Relaxed surfaces of ZnCCa3 (Pm-3m)

Miller indices refer to the conventional cell with roughly a = 5.0 Å. A slab's termination, or an adsorbate's site, needn't be the most stable one. Unless it was free, the lattice is the bulk crystal's, which may come from another functional.

A (111) slab (8 C, 24 Ca and 8 Zn atoms, net moment 2.2 μB), relaxed in r2SCAN with the first 18 atoms held:
40
Lattice="7.1428 0 0 0 12.3717 0 0 0 26.6841" pbc="T T F"
Zn 0 0 11.884
Ca 3.571 0 11.884
Ca 1.786 3.093 11.884
Ca 5.357 3.093 11.884
Ca 0 6.186 11.884
Zn 3.571 6.186 11.884
Ca 1.786 9.279 11.884
Ca 5.357 9.279 11.884
C 0 4.124 13.342
C 3.571 10.31 13.342
Ca 0 2.062 14.8
Zn 3.571 2.062 14.8
Ca 1.786 5.155 14.8
Ca 5.357 5.155 14.8
Zn 0 8.248 14.8
Ca 3.571 8.248 14.8
Ca 1.786 11.341 14.8
Ca 5.357 11.341 14.8
Ca 0 10.244 8.928
Ca 1.824 1.012 8.976
Ca 5.319 1.012 8.976
Ca 3.571 4.09 9.122
Ca 1.772 7.242 9.097
Ca 5.371 7.242 9.097
Zn 3.571 10.088 9.226
Zn 0 4.277 9.302
C 0 12.325 10.025
C 3.571 2.056 10.279
C 0 8.246 10.288
C 0 0.006 16.405
C 3.571 6.187 16.396
C 3.571 2.108 16.659
Zn 3.571 10.156 17.382
Zn 0 4.346 17.458
Ca 1.799 7.191 17.587
Ca 5.343 7.191 17.587
Ca 0 10.344 17.562
Ca 1.748 1.05 17.708
Ca 5.395 1.05 17.708
Ca 3.571 4.189 17.756

A (111) slab (4 C, 12 Ca and 4 Zn atoms, net moment 0.6 μB), relaxed in r2SCAN with the first 10 atoms held:
20
Lattice="7.1428 0 0 3.5714 6.1858 0 0 0 25.2261" pbc="T T F"
C 7.143 4.124 10.426
Zn 0 0 11.884
Ca 3.571 0 11.884
Ca 1.786 3.093 11.884
Ca 5.357 3.093 11.884
C 3.571 2.062 13.342
Ca 1.786 1.031 14.8
Ca 5.357 1.031 14.8
Ca 3.571 4.124 14.8
Zn 7.143 4.124 14.8
C 0 0 7.915
Ca 7.143 2.055 9.103
Ca 5.351 5.158 9.103
Ca 8.934 5.158 9.103
Zn 3.571 2.062 9.381
C 0 0 16.385
Zn 3.571 2.062 17.406
Ca 7.143 2.035 17.586
Ca 5.334 5.168 17.586
Ca 8.952 5.168 17.586

A (211) slab (10 C, 30 Ca and 10 Zn atoms, net moment 4.3 μB), relaxed in r2SCAN:
50
Lattice="7.1428 0 0 0 17.4962 0 0 0 25.3297" pbc="T T F"
Ca 1.693 17.358 7.591
Ca 5.449 17.358 7.591
C 0 16.211 8.7
Ca 3.571 11.419 8.849
Zn 0 2.939 8.952
Ca 3.571 2.764 9.092
Zn 0 11.989 9.198
Ca 1.74 14.628 9.657
Ca 5.403 14.628 9.657
Ca 1.78 5.905 9.793
Ca 5.362 5.905 9.793
Ca 0 9.131 10.296
Zn 3.571 17.313 10.358
C 3.571 13.103 10.517
Ca 0 0.268 10.577
Zn 3.571 8.764 10.588
C 3.571 4.468 10.694
C 0 6.925 11.156
Ca 1.805 11.795 11.825
Ca 5.338 11.795 11.825
Ca 1.679 3.147 12.144
Ca 5.464 3.147 12.144
C 0 10.263 12.528
Zn 0 5.832 12.665
Ca 3.571 5.832 12.665
Zn 0 14.58 12.665
Ca 3.571 14.58 12.665
C 0 1.401 12.802
Ca 1.679 8.517 13.186
Ca 5.464 8.517 13.186
Ca 1.805 17.366 13.504
Ca 5.338 17.366 13.504
C 0 4.739 14.174
C 3.571 7.196 14.636
Zn 3.571 2.9 14.741
Ca 0 11.396 14.753
C 3.571 16.057 14.812
Ca 0 2.534 15.034
Zn 3.571 11.847 14.972
Ca 1.78 5.759 15.537
Ca 5.362 5.759 15.537
Ca 1.74 14.533 15.673
Ca 5.403 14.533 15.673
Zn 0 17.171 16.132
Ca 3.571 8.9 16.237
Zn 0 8.725 16.378
Ca 3.571 0.245 16.481
C 0 12.949 16.629
Ca 1.693 11.802 17.739
Ca 5.449 11.802 17.739

A (221) slab (14 C, 42 Ca and 14 Zn atoms, net moment 2.3 μB), relaxed in r2SCAN with the first 24 atoms held:
70
Lattice="11.2937 0 0 -4.5175 13.5525 0 0 0 26.805" pbc="T T F"
Zn 2.259 0.753 11.719
Ca 1.129 4.141 11.719
Zn 0 7.529 11.719
Ca -1.129 10.917 11.719
Ca 10.164 1.506 12.561
C 3.388 4.894 12.561
Ca 9.035 4.894 12.561
Ca 7.906 8.282 12.561
C 1.129 11.67 12.561
Ca 6.776 11.67 12.561
Zn 6.776 2.259 13.402
Ca 5.647 5.647 13.402
Zn 4.517 9.035 13.402
Ca 3.388 12.423 13.402
Ca 3.388 3.012 14.244
Ca 2.259 6.4 14.244
C 7.906 6.4 14.244
Ca 1.129 9.788 14.244
Ca 0 13.176 14.244
C 5.647 13.176 14.244
Ca 1.129 0.376 15.086
Zn 0 3.765 15.086
Ca -1.129 7.153 15.086
Zn -2.259 10.541 15.086
Ca 3.388 11.265 8.038
Ca 3.986 1.226 8.125
Ca 5.686 4.485 8.153
Ca 1.785 7.884 8.16
Zn 2.381 4.565 8.721
Zn 0.335 10.745 8.815
C 3.393 9.209 9.145
C 5.731 2.395 9.192
Ca -3.218 12.041 9.226
Ca 0.355 1.81 9.278
Ca -1.051 5.155 9.265
Ca -2.053 8.593 9.365
C 2.445 0.564 9.854
Ca 8.032 2.283 9.885
Ca 5.694 9.324 9.941
Zn 7.104 6.25 10.289
Zn 4.749 12.824 10.337
C -1.045 3.263 10.678
C -3.319 10.116 10.706
Ca 1.107 13.428 10.756
Ca 3.568 6.703 10.865
Ca 4.394 3.101 11.04
Ca 2.296 9.997 11.126
Ca 5.718 11.136 15.688
Ca 8.199 4.416 15.801
Ca 6.747 7.796 15.879
Ca 9.209 1.151 16.048
C 3.372 1.074 16.138
C 1.116 7.739 16.135
Zn 1.787 11.935 16.543
Zn 4.041 5.21 16.556
Ca 5.709 1.714 16.909
C -0.212 3.408 16.928
Ca 3.442 8.39 16.971
Ca -1.291 12.622 17.437
Ca 2.035 2.526 17.549
Ca 0.785 5.723 17.517
Ca -0.094 9.239 17.529
C 7.414 3.2 17.689
C 5.19 9.915 17.68
Zn 6.768 12.926 17.975
Zn 8.882 6.827 18.107
Ca 6.267 4.93 18.719
Ca 7.216 9.663 18.738
Ca 3.959 11.578 18.724
Ca 9.491 3.225 18.762

A (221) slab (14 C, 42 Ca and 14 Zn atoms, net moment 4.8 μB), relaxed in r2SCAN with the first 24 atoms held:
70
Lattice="11.2937 0 0 -4.5175 13.5525 0 0 0 26.805" pbc="T T F"
Zn 2.259 0.753 11.719
Ca 1.129 4.141 11.719
Zn 0 7.529 11.719
Ca -1.129 10.917 11.719
Ca 10.164 1.506 12.561
C 3.388 4.894 12.561
Ca 9.035 4.894 12.561
Ca 7.906 8.282 12.561
C 1.129 11.67 12.561
Ca 6.776 11.67 12.561
Zn 6.776 2.259 13.402
Ca 5.647 5.647 13.402
Zn 4.517 9.035 13.402
Ca 3.388 12.423 13.402
Ca 3.388 3.012 14.244
Ca 2.259 6.4 14.244
C 7.906 6.4 14.244
Ca 1.129 9.788 14.244
Ca 0 13.176 14.244
C 5.647 13.176 14.244
Ca 1.129 0.376 15.086
Zn 0 3.765 15.086
Ca -1.129 7.153 15.086
Zn -2.259 10.541 15.086
Ca 3.375 11.284 8.02
Ca 3.952 1.357 8.089
Ca 5.659 4.544 8.133
Ca 1.836 7.859 8.125
Zn 2.359 4.565 8.699
Zn 0.344 10.721 8.813
C 3.4 9.238 9.125
C 5.72 2.466 9.179
Ca -1.008 5.146 9.249
Ca -3.171 12.042 9.225
Ca 0.396 1.805 9.289
Ca -2.047 8.585 9.369
C 2.52 0.551 9.864
Ca 8.015 2.302 9.878
Ca 5.688 9.311 9.951
Zn 7.123 6.246 10.303
Zn 4.786 12.853 10.317
C -1.042 3.251 10.664
C -3.323 10.118 10.699
Ca 1.028 13.435 10.726
Ca 3.515 6.696 10.888
Ca 4.403 3.113 11.056
Ca 2.299 10.011 11.112
Ca 5.713 11.127 15.684
Ca 8.186 4.419 15.802
Ca 6.753 7.781 15.885
Ca 9.18 1.141 16.034
C 3.379 1.076 16.138
C 1.127 7.751 16.13
Zn 4.174 5.206 16.514
Zn 1.778 11.937 16.537
Ca 5.715 1.707 16.912
C -0.15 3.444 16.938
Ca 3.447 8.397 16.981
Ca -1.293 12.625 17.44
Ca 0.816 5.737 17.519
Ca -0.093 9.246 17.525
Ca 2.062 2.528 17.562
C 7.455 3.16 17.687
C 5.175 9.941 17.697
Zn 6.752 12.937 17.966
Zn 8.894 6.832 18.103
Ca 9.544 3.189 18.745
Ca 6.319 4.892 18.741
Ca 7.208 9.672 18.734
Ca 3.938 11.608 18.725
